Relaxed structures: P63/mcm Sc5Si3(0001) on P63mc AlN(10-10)

2 cells of Sc5Si3(0001) on 7 of AlN(10-10), with [11-20] along [2-423]; the film is strained by +4.1% and −3.6% in the plane and +0.0% along its normal. The learned potential PET-MAD placed the film on the substrate, for up to three pairs of terminations. DFT then relaxed up to 6 Å on each side of the interface, with the rest of the substrate held and the rest of the film rigid, and the same atoms of each slab alone.

The strained slab of P63/mcm Sc5Si3(0001) alone (40 Sc and 24 Si atoms), relaxed in r2SCAN+rVV10:
64
Lattice="-6.2031 4.9718 0 -9.3047 -9.9436 0 0 0 25.6" pbc="T T F"
Sc -5.47 -4.459 7.103
Sc -3.919 2.999 7.103
Si -7.837 -4.872 8.433
Si -10.023 -1.223 8.355
Si -2.27 1.263 8.355
Si -6.286 2.586 8.433
Si -12.39 -4.803 8.467
Si -4.636 -2.317 8.468
Sc -10.108 -6.468 8.62
Sc -8.557 0.989 8.62
Sc -15.138 -4.642 8.693
Sc -12.713 -2.188 8.651
Sc -7.384 -2.156 8.693
Sc -4.96 0.298 8.651
Sc -10.081 -3.615 9.77
Sc -2.328 -1.129 9.77
Sc -5.429 -4.491 9.961
Sc -3.878 2.967 9.961
Sc -8.172 -6.015 11.349
Si -10.961 -5.816 11.316
Si -3.207 -3.33 11.316
Sc -6.621 1.443 11.35
Sc -10.474 -8.422 11.381
Sc -13.234 -4.069 11.39
Si -7.61 -3.286 11.352
Si -11.709 -1.882 11.361
Sc -5.48 -1.583 11.39
Sc -8.923 -0.964 11.381
Si -3.955 0.604 11.361
Si -6.059 4.172 11.352
Sc -5.431 -4.477 12.809
Sc -10.082 -3.65 12.807
Sc -2.328 -1.165 12.807
Sc -3.88 2.981 12.809
Sc -10.041 -6.558 14.203
Si -7.907 -4.863 14.228
Sc -15.092 -4.612 14.236
Sc -12.792 -2.2 14.207
Sc -7.338 -2.127 14.236
Si -10.002 -1.281 14.237
Sc -5.039 0.286 14.207
Sc -8.49 0.9 14.203
Si -2.248 1.205 14.237
Si -6.356 2.595 14.228
Si -12.319 -4.797 14.27
Si -4.565 -2.312 14.27
Sc -10.078 -3.641 15.627
Sc -2.324 -1.155 15.627
Sc -5.42 -4.513 15.834
Sc -3.87 2.945 15.834
Sc -8.124 -6.001 16.895
Sc -6.574 1.456 16.895
Sc -10.501 -8.415 16.95
Sc -13.18 -4.13 16.963
Sc -5.426 -1.644 16.963
Sc -8.95 -0.958 16.95
Si -10.876 -5.802 17.102
Si -7.682 -3.273 17.134
Si -3.123 -3.317 17.102
Si -6.131 4.185 17.134
Si -11.679 -1.947 17.194
Si -3.925 0.539 17.194
Sc -10.04 -3.677 18.474
Sc -2.286 -1.191 18.474
